Relaxed structures from a DFT study of interstitial Fe at the 30° Shockley partial in Si (Fd-3m)

They can include metastable forms and reference structures, such as a clean host or a free molecule. Learned potentials proposed many of the starting structures, and made any amorphous part.

The defect in the dipole's cell (FeSi576, net moment 2 μB), relaxed in r2SCAN:
577
Lattice="20.5541 -18.8822 0.9265 19.5229 18.8822 -0.7957 0 0 15.3992" pbc="T T T"
Si 11.992 9.031 -0.316
Si 27.568 9.825 -0.265
Si 16.501 5.888 -0.151
Si 25.383 6.671 -0.177
Si 25.363 9.02 -0.185
Si 14.233 9.811 -0.201
Si 14.258 12.178 -0.177
Si 16.551 3.532 -0.086
Si 23.228 3.532 -0.077
Si 23.173 5.884 -0.128
Si 18.726 6.667 -0.124
Si 18.708 9.024 -0.137
Si 20.931 9.806 -0.134
Si 20.94 12.163 -0.104
Si 23.159 12.949 -0.131
Si 16.501 12.953 -0.113
Si 23.194 15.305 -0.064
Si 21.02 2.741 -0.049
Si 16.558 15.312 -0.039
Si 18.801 16.106 -0.015
Si 12.38 -0.411 0.14
Si 18.915 -0.397 0.08
Si 14.552 0.389 0.067
Si 21.12 0.388 0.058
Si 25.749 -2.738 0.24
Si 12.423 -2.779 0.265
Si 28.087 -6.66 0.404
Si 10.289 -6.035 0.435
Si 10.284 -3.726 0.436
Si 30.336 -3.448 0.434
Si 30.323 -5.841 0.511
Si 8.049 -6.726 0.555
Si 5.877 -2.773 0.672
Si 32.604 -2.713 0.837
Si 5.951 -0.392 0.849
Si 3.787 0.409 0.942
Si 39.55 -0.408 1.068
Si 37.359 0.397 1.121
Si 4.064 2.764 1.163
Si 6.332 3.53 1.243
Si 32.82 -0.371 1.281
Si 6.377 5.895 1.319
Si 33.113 3.606 1.433
Si 33.133 5.945 1.479
Si 8.627 6.647 1.518
Si 30.903 2.868 1.648
Si 28.702 6.719 1.607
Si 28.689 9.057 1.63
Si 10.876 9.842 1.583
Si 9.186 -0.624 1.717
Si 10.95 2.694 1.68
Si 13.136 5.88 1.681
Si 26.507 5.899 1.737
Si 15.357 9.03 1.738
Si 24.351 2.745 1.847
Si 13.174 3.516 1.761
Si 26.548 3.545 1.783
Si 19.843 5.881 1.81
Si 15.368 6.668 1.759
Si 22.061 6.663 1.8
Si 22.039 9.016 1.788
Si 17.59 9.809 1.784
Si 24.254 9.799 1.75
Si 24.254 12.148 1.776
Si 17.607 12.169 1.814
Si 19.837 12.953 1.83
Si 28.821 -0.374 1.918
Si 24.486 0.393 1.923
Si 17.681 2.744 1.862
Si 19.898 3.526 1.866
Si 19.887 15.31 1.902
Si 22.112 16.107 1.884
Si 15.597 -0.4 2.041
Si 22.278 -0.396 1.973
Si 11.246 0.367 2.037
Si 17.803 0.391 2.002
Si 17.964 -16.116 2.096
Si 20.189 -15.32 2.079
Si 20.175 -3.535 2.11
Si 15.725 -2.754 2.127
Si 22.391 -2.748 2.107
Si 20.239 -12.963 2.15
Si 15.821 -12.158 2.204
Si 22.469 -12.179 2.167
Si 15.822 -9.809 2.229
Si 22.487 -9.82 2.196
Si 18.038 -9.026 2.192
Si 24.719 -9.041 2.244
Si 18.016 -6.673 2.179
Si 24.713 -6.679 2.221
Si 13.571 -5.905 2.242
Si 20.234 -5.89 2.168
Si 13.527 -3.552 2.192
Si 26.88 -3.535 2.192
Si 11.389 -9.064 2.348
Si 26.944 -5.892 2.305
Si 9.17 -2.884 2.328
Si 29.135 -2.721 2.284
Si 30.884 0.607 2.258
Si 29.202 -9.852 2.401
Si 11.376 -6.726 2.371
Si 31.45 -6.656 2.473
Si 6.943 -5.956 2.5
Si 6.961 -3.618 2.546
Si 33.699 -5.903 2.666
Si 33.744 -3.539 2.745
Si 7.256 0.365 2.698
Si 36.013 -2.773 2.821
Si 2.716 -0.406 2.86
Si 0.525 0.399 2.913
Si 36.288 -0.418 3.04
Si 34.124 0.385 3.131
Si 7.477 2.706 3.151
Si 34.199 2.765 3.308
Si 32.032 6.72 3.424
Si 9.748 3.433 3.536
Si 29.807 3.727 3.542
Si 9.753 5.825 3.477
Si 29.791 6.034 3.543
Si 11.993 9.029 3.535
Si 11.988 6.648 3.579
Si 27.583 9.81 3.584
Si 14.318 2.736 3.728
Si 27.66 2.81 3.723
Si 16.495 5.884 3.7
Si 23.184 5.88 3.721
Si 18.721 6.665 3.727
Si 25.393 6.675 3.671
Si 18.707 9.023 3.711
Si 25.369 9.025 3.664
Si 14.231 9.814 3.651
Si 20.931 9.807 3.715
Si 14.253 12.184 3.678
Si 20.945 12.164 3.743
Si 16.495 12.955 3.742
Si 23.168 12.951 3.717
Si 27.697 0.459 3.811
Si 21.028 2.742 3.799
Si 16.544 3.526 3.766
Si 23.237 3.526 3.772
Si 16.548 15.314 3.821
Si 23.215 15.309 3.78
Si 18.788 16.106 3.842
Si 18.958 -0.395 3.917
Si 25.53 -0.397 3.89
Si 14.439 0.386 3.948
Si 21.163 0.389 3.896
Si 21.275 -16.115 3.997
Si 16.883 -15.314 4.044
Si 23.517 -15.322 4.022
Si 19.056 -2.748 4.026
Fe 27.833 -1.881 4.031
Si 12.226 -0.429 4.046
Si 16.917 -12.957 4.111
Si 23.575 -12.962 4.095
Si 19.137 -12.172 4.085
Si 19.145 -9.815 4.114
Si 21.369 -9.034 4.118
Si 21.35 -6.678 4.103
Si 16.904 -5.891 4.105
Si 23.579 -5.907 4.132
Si 23.484 -3.551 4.068
Si 16.849 -3.539 4.051
Si 12.415 -2.775 4.123
Si 25.691 -2.778 4.085
Si 25.818 -12.188 4.161
Si 12.511 -9.831 4.244
Si 25.844 -9.82 4.183
Si 14.715 -9.027 4.164
Si 14.694 -6.678 4.155
Si 28.085 -9.044 4.299
Si 28.095 -6.666 4.251
Si 10.245 -5.915 4.293
Si 10.225 -3.554 4.3
Si 30.355 -3.455 4.292
Si 8.046 -6.726 4.407
Si 30.327 -5.842 4.361
Si 5.918 -2.792 4.513
Si 6.131 -0.43 4.636
Si 32.631 -2.726 4.667
Si 3.924 0.391 4.745
Si 30.928 0.617 4.704
Si 32.98 -0.396 5.027
Si 39.491 -0.407 4.958
Si 37.298 0.397 5.024
Si 4.083 2.755 5.002
Si 6.346 3.519 5.077
Si 6.385 5.888 5.16
Si 33.135 3.613 5.254
Si 33.141 5.951 5.325
Si 30.936 2.864 5.373
Si 8.631 6.645 5.364
Si 10.876 9.84 5.433
Si 10.922 2.68 5.545
Si 13.127 5.869 5.534
Si 28.698 6.723 5.508
Si 28.688 9.059 5.505
Si 13.159 3.501 5.616
Si 26.499 5.904 5.596
Si 15.361 6.661 5.609
Si 22.063 6.663 5.645
Si 15.356 9.024 5.586
Si 22.038 9.015 5.635
Si 17.59 9.805 5.633
Si 24.253 9.797 5.6
Si 24.25 12.146 5.63
Si 29.012 -0.376 5.706
Si 17.685 2.745 5.708
Si 24.345 2.737 5.706
Si 19.901 3.527 5.713
Si 26.537 3.552 5.651
Si 19.846 5.882 5.657
Si 17.611 12.164 5.661
Si 19.841 12.952 5.677
Si 19.895 15.309 5.745
Si 22.123 16.107 5.725
Si 15.633 -0.4 5.845
Si 17.829 0.393 5.822
Si 24.457 0.382 5.822
Si 20.182 -15.318 5.936
Si 22.254 -0.399 5.851
Si 17.953 -16.116 5.955
Si 20.236 -12.96 6.004
Si 15.827 -12.154 6.05
Si 22.466 -12.173 6.02
Si 22.489 -9.813 6.047
Si 18.039 -9.025 6.044
Si 18.014 -6.672 6.033
Si 20.231 -5.891 6.022
Si 13.534 -3.556 6.04
Si 20.169 -3.537 5.966
Si 15.731 -2.754 5.969
Si 22.382 -2.75 5.981
Si 11.089 0.348 5.987
Si 15.824 -9.806 6.08
Si 24.724 -9.032 6.096
Si 24.724 -6.667 6.073
Si 13.576 -5.908 6.085
Si 26.962 -5.877 6.141
Si 26.939 -3.511 6.053
Si 11.389 -9.067 6.174
Si 11.379 -6.731 6.172
Si 29.177 -2.691 6.154
Si 29.202 -9.854 6.252
Si 31.446 -6.66 6.324
Si 9.143 -2.874 6.306
Si 6.936 -5.959 6.355
Si 6.943 -3.622 6.425
Si 33.691 -5.897 6.522
Si 33.731 -3.529 6.609
Si 35.994 -2.765 6.68
Si 2.777 -0.405 6.657
Si 0.584 0.398 6.722
Si 7.09 0.394 6.651
Si 36.15 -0.4 6.934
Si 9.141 -0.621 6.961
Si 33.942 0.422 7.043
Si 7.448 2.724 7.021
Si 34.159 2.784 7.167
Si 9.746 5.829 7.332
Si 32.031 6.716 7.272
Si 9.732 3.441 7.393
Si 29.852 3.543 7.379
Si 29.832 5.905 7.386
Si 11.985 6.648 7.43
Si 11.993 9.028 7.384
Si 27.567 9.825 7.435
Si 16.5 5.888 7.548
Si 25.382 6.673 7.525
Si 25.362 9.021 7.516
Si 14.233 9.81 7.499
Si 14.259 12.178 7.521
Si 27.843 0.411 7.623
Si 14.331 2.736 7.574
Si 27.663 2.759 7.557
Si 16.551 3.532 7.613
Si 23.227 3.527 7.623
Si 23.174 5.88 7.572
Si 18.726 6.667 7.576
Si 18.707 9.024 7.562
Si 20.931 9.806 7.565
Si 20.939 12.163 7.595
Si 23.159 12.949 7.569
Si 16.501 12.953 7.586
Si 23.193 15.305 7.635
Si 25.635 -0.396 7.726
Si 21.019 2.741 7.651
Si 16.56 15.312 7.661
Si 18.802 16.106 7.684
Si 21.289 -16.116 7.839
Si 12.38 -0.411 7.839
Si 18.916 -0.397 7.778
Si 14.552 0.389 7.766
Si 21.122 0.387 7.756
Si 16.862 -15.317 7.9
Si 23.529 -15.324 7.862
Si 23.581 -12.964 7.939
Si 19.132 -12.173 7.937
Si 16.838 -3.537 7.905
Si 23.541 -3.535 7.91
Si 19.045 -2.751 7.879
Si 25.769 -2.742 7.935
Si 16.909 -12.959 7.963
Si 25.824 -12.194 8.005
Si 19.147 -9.816 7.964
Si 25.846 -9.825 8.03
Si 14.708 -9.033 8.015
Si 21.371 -9.031 7.969
Si 14.683 -6.683 8.008
Si 21.358 -6.674 7.952
Si 16.893 -5.891 7.957
Si 23.585 -5.892 7.979
Si 12.422 -2.779 7.965
Si 12.494 -9.819 8.094
Si 28.084 -9.042 8.149
Si 28.09 -6.661 8.101
Si 10.289 -6.035 8.135
Si 10.284 -3.726 8.136
Si 30.327 -5.845 8.213
Si 30.34 -3.458 8.164
Si 8.048 -6.726 8.255
Si 5.877 -2.773 8.371
Si 32.605 -2.718 8.538
Si 5.951 -0.392 8.549
Si 3.787 0.409 8.641
Si 39.55 -0.408 8.767
Si 37.359 0.397 8.82
Si 4.064 2.764 8.863
Si 6.332 3.53 8.943
Si 32.82 -0.375 8.983
Si 6.377 5.894 9.019
Si 33.116 3.609 9.133
Si 33.134 5.948 9.179
Si 8.626 6.647 9.218
Si 28.701 6.717 9.307
Si 28.688 9.055 9.33
Si 10.878 9.837 9.283
Si 9.186 -0.624 9.416
Si 10.95 2.693 9.38
Si 30.907 2.874 9.351
Si 13.137 5.879 9.381
Si 26.506 5.895 9.435
Si 15.357 9.03 9.437
Si 24.253 9.801 9.45
Si 24.351 2.743 9.548
Si 13.174 3.516 9.461
Si 26.55 3.541 9.485
Si 19.843 5.881 9.509
Si 15.368 6.668 9.458
Si 22.06 6.663 9.498
Si 22.038 9.016 9.486
Si 17.59 9.809 9.484
Si 24.254 12.149 9.475
Si 17.607 12.169 9.514
Si 19.837 12.953 9.53
Si 28.828 -0.377 9.635
Si 24.478 0.389 9.633
Si 17.68 2.744 9.561
Si 19.897 3.527 9.566
Si 19.887 15.31 9.602
Si 22.112 16.107 9.584
Si 15.597 -0.4 9.74
Si 22.273 -0.401 9.673
Si 11.246 0.367 9.736
Si 17.802 0.391 9.701
Si 17.964 -16.116 9.796
Si 20.19 -15.319 9.778
Si 20.18 -3.535 9.809
Si 15.723 -2.754 9.827
Si 22.399 -2.753 9.813
Si 20.24 -12.962 9.85
Si 15.822 -12.157 9.904
Si 22.47 -12.178 9.867
Si 15.823 -9.808 9.929
Si 22.487 -9.819 9.896
Si 18.039 -9.026 9.892
Si 24.72 -9.04 9.943
Si 18.017 -6.673 9.878
Si 24.71 -6.677 9.921
Si 13.571 -5.906 9.942
Si 20.234 -5.89 9.868
Si 13.526 -3.552 9.892
Si 26.902 -3.525 9.91
Si 11.388 -9.065 10.048
Si 26.941 -5.889 9.997
Si 9.169 -2.884 10.027
Si 29.126 -2.703 10.004
Si 30.889 0.614 9.959
Si 29.201 -9.852 10.103
Si 11.376 -6.727 10.07
Si 31.454 -6.664 10.171
Si 6.942 -5.956 10.2
Si 6.961 -3.618 10.246
Si 33.702 -5.906 10.365
Si 33.749 -3.541 10.444
Si 7.256 0.365 10.397
Si 36.016 -2.774 10.521
Si 2.716 -0.406 10.559
Si 0.525 0.399 10.612
Si 36.289 -0.418 10.739
Si 34.124 0.383 10.83
Si 7.477 2.706 10.851
Si 34.199 2.764 11.008
Si 32.028 6.717 11.123
Si 9.748 3.432 11.236
Si 29.792 3.717 11.241
Si 9.753 5.824 11.177
Si 29.788 6.025 11.243
Si 11.994 9.028 11.236
Si 11.989 6.647 11.279
Si 27.582 9.81 11.284
Si 14.318 2.736 11.428
Si 27.653 2.769 11.412
Si 16.495 5.884 11.4
Si 23.183 5.883 11.42
Si 18.721 6.666 11.426
Si 25.393 6.675 11.368
Si 18.706 9.023 11.411
Si 25.369 9.024 11.363
Si 14.232 9.813 11.352
Si 20.931 9.807 11.414
Si 14.254 12.183 11.378
Si 20.945 12.165 11.443
Si 16.496 12.954 11.443
Si 23.167 12.951 11.417
Si 27.696 0.402 11.533
Si 21.027 2.742 11.498
Si 16.544 3.526 11.466
Si 23.235 3.529 11.47
Si 16.549 15.314 11.521
Si 23.215 15.309 11.48
Si 18.788 16.106 11.542
Si 18.955 -0.396 11.616
Si 25.524 -0.4 11.605
Si 14.439 0.386 11.647
Si 21.159 0.389 11.594
Si 21.275 -16.115 11.696
Si 16.883 -15.314 11.745
Si 23.517 -15.321 11.721
Si 16.848 -3.539 11.75
Si 19.056 -2.75 11.723
Si 12.226 -0.429 11.746
Si 16.917 -12.958 11.811
Si 23.576 -12.962 11.795
Si 19.137 -12.172 11.784
Si 19.146 -9.815 11.813
Si 21.37 -9.033 11.817
Si 21.351 -6.677 11.802
Si 16.904 -5.892 11.804
Si 23.577 -5.898 11.83
Si 23.524 -3.541 11.762
Si 12.415 -2.775 11.822
Si 25.744 -2.747 11.797
Si 25.818 -12.187 11.861
Si 12.509 -9.834 11.944
Si 25.844 -9.82 11.882
Si 14.714 -9.029 11.864
Si 14.694 -6.68 11.855
Si 28.084 -9.039 11.999
Si 28.092 -6.659 11.951
Si 10.245 -5.915 11.992
Si 10.224 -3.554 11.999
Si 30.343 -3.451 11.992
Si 8.046 -6.726 12.107
Si 30.331 -5.84 12.053
Si 5.918 -2.792 12.213
Si 6.131 -0.43 12.336
Si 32.628 -2.734 12.362
Si 3.923 0.392 12.445
Si 30.933 0.611 12.415
Si 32.984 -0.403 12.728
Si 39.492 -0.407 12.658
Si 37.299 0.396 12.723
Si 4.083 2.756 12.702
Si 6.346 3.52 12.776
Si 6.385 5.888 12.86
Si 33.133 3.613 12.954
Si 33.14 5.95 13.024
Si 30.933 2.864 13.071
Si 8.631 6.646 13.063
Si 10.875 9.842 13.131
Si 10.922 2.68 13.245
Si 13.127 5.868 13.235
Si 28.697 6.722 13.206
Si 28.688 9.059 13.204
Si 13.159 3.501 13.316
Si 26.54 3.55 13.335
Si 26.499 5.901 13.292
Si 15.362 6.66 13.309
Si 22.062 6.664 13.344
Si 15.356 9.024 13.286
Si 22.038 9.016 13.335
Si 17.59 9.805 13.333
Si 24.253 9.797 13.299
Si 24.25 12.145 13.329
Si 28.984 -0.355 13.388
Si 17.685 2.745 13.407
Si 24.343 2.747 13.404
Si 19.901 3.528 13.412
Si 19.846 5.882 13.356
Si 17.611 12.164 13.361
Si 19.841 12.951 13.377
Si 19.895 15.309 13.445
Si 22.123 16.107 13.425
Si 15.632 -0.4 13.545
Si 17.828 0.393 13.522
Si 24.439 0.394 13.521
Si 20.182 -15.318 13.636
Si 22.245 -0.402 13.551
Si 17.954 -16.116 13.655
Si 20.235 -12.961 13.703
Si 15.827 -12.155 13.749
Si 22.465 -12.174 13.72
Si 22.487 -9.814 13.746
Si 18.039 -9.025 13.743
Si 18.014 -6.673 13.732
Si 20.231 -5.891 13.721
Si 13.534 -3.556 13.74
Si 20.172 -3.537 13.661
Si 15.731 -2.754 13.668
Si 22.387 -2.754 13.666
Si 11.089 0.348 13.686
Si 15.823 -9.806 13.779
Si 24.721 -9.034 13.795
Si 24.716 -6.67 13.77
Si 13.576 -5.908 13.784
Si 26.95 -5.878 13.846
Si 26.912 -3.51 13.758
Si 29.147 -2.687 13.835
Si 11.388 -9.067 13.873
Si 11.38 -6.731 13.871
Si 29.202 -9.854 13.95
Si 31.445 -6.656 14.021
Si 9.143 -2.874 14.005
Si 6.936 -5.959 14.054
Si 6.943 -3.622 14.125
Si 33.691 -5.898 14.223
Si 33.73 -3.53 14.307
Si 35.993 -2.765 14.38
Si 2.777 -0.405 14.357
Si 0.584 0.398 14.422
Si 7.09 0.394 14.351
Si 36.153 -0.401 14.634
Si 9.141 -0.621 14.661
Si 33.946 0.421 14.741
Si 7.448 2.724 14.721
Si 34.158 2.783 14.865
Si 9.746 5.83 15.031
Si 32.03 6.716 14.971
Si 9.732 3.442 15.092
Si 29.85 3.544 15.076
Si 29.831 5.905 15.085
Si 11.984 6.65 15.129
Si 27.837 0.423 15.321
Si 14.332 2.736 15.274
Si 27.658 2.768 15.251
Si 25.63 -0.393 15.414
Si 21.289 -16.116 15.539
Si 16.861 -15.318 15.599
Si 23.529 -15.324 15.561
Si 23.581 -12.964 15.639
Si 19.131 -12.174 15.636
Si 16.839 -3.537 15.603
Si 23.529 -3.535 15.605
Si 19.047 -2.75 15.575
Si 16.909 -12.96 15.662
Si 25.824 -12.193 15.705
Si 19.146 -9.816 15.663
Si 25.845 -9.824 15.729
Si 14.708 -9.033 15.714
Si 21.37 -9.032 15.668
Si 14.683 -6.683 15.708
Si 21.356 -6.674 15.651
Si 16.894 -5.891 15.656
Si 23.583 -5.893 15.679
Si 12.494 -9.819 15.794
Si 28.084 -9.041 15.847
